Relaxed structures: YOI on HfS3

In the stack, the two sheets are strained by up to about 3% to share a cell.

The stack (Hf10I12O12S30Y12), relaxed in r2SCAN+rVV10:
76
Lattice="8.7877 0 0 3.2516 10.4648 0 0 0 29.4754" pbc="T T F"
S 1.217 0.161 7.005
S 2.44 1.835 6.999
S 7.138 2.256 7.005
S 8.363 3.93 7.001
S 4.272 4.346 7.004
S 5.495 6.022 6.999
S 10.198 6.439 7.007
S 2.632 8.117 7.001
S 7.331 8.532 7.005
S 8.558 10.205 7.001
Hf 9.185 2.049 8.567
Hf 6.318 4.141 8.568
Hf 3.456 6.234 8.569
Hf 9.378 8.326 8.571
Hf 6.513 10.419 8.568
S 4.788 2.047 9.439
S 1.926 4.144 9.446
S 4.988 8.327 9.447
S 10.911 10.424 9.44
S 7.849 6.235 9.451
S 1.829 1.004 10.428
S 7.754 3.098 10.425
S 4.889 5.192 10.427
S 10.815 7.283 10.427
S 7.943 9.376 10.429
Hf 6.225 1.004 11.296
Hf 3.356 3.092 11.301
Hf 9.281 5.185 11.309
Hf 6.421 7.284 11.31
Hf 3.557 9.381 11.301
S 5.409 2.9 12.828
S 10.289 9.576 12.834
S 8.258 0.788 12.89
S 4.196 1.219 12.892
S 1.314 3.297 12.87
S 2.536 4.974 12.878
S 7.237 5.403 12.887
S 8.472 7.07 12.875
S 4.373 7.498 12.868
S 5.6 9.171 12.875
I 2.042 1.045 16.466
I 5.519 2.781 16.504
I 8.988 4.537 16.471
I 3.672 6.269 16.493
I 7.137 8.02 16.471
I 10.619 9.761 16.505
Y 4.703 0.17 18.39
Y 8.177 1.914 18.39
Y 2.859 3.658 18.389
Y 6.33 5.404 18.389
Y 9.802 7.145 18.389
Y 4.486 8.891 18.389
O 0.313 0.17 19.472
O 6.441 1.042 19.491
O 3.781 1.914 19.472
O 1.124 2.786 19.488
O 7.255 3.659 19.471
O 4.595 4.53 19.49
O 1.936 5.402 19.472
O 8.066 6.274 19.488
O 5.409 7.147 19.472
O 2.75 8.018 19.49
O 8.878 8.89 19.47
O 6.221 9.763 19.488
Y 2.046 1.042 20.572
Y 5.518 2.786 20.57
Y 8.988 4.53 20.572
Y 3.672 6.274 20.571
Y 7.144 8.019 20.572
Y 10.614 9.762 20.571
I 4.703 0.169 22.477
I 8.175 1.913 22.477
I 2.858 3.657 22.477
I 6.329 5.401 22.477
I 9.8 7.146 22.477
I 4.484 8.89 22.477
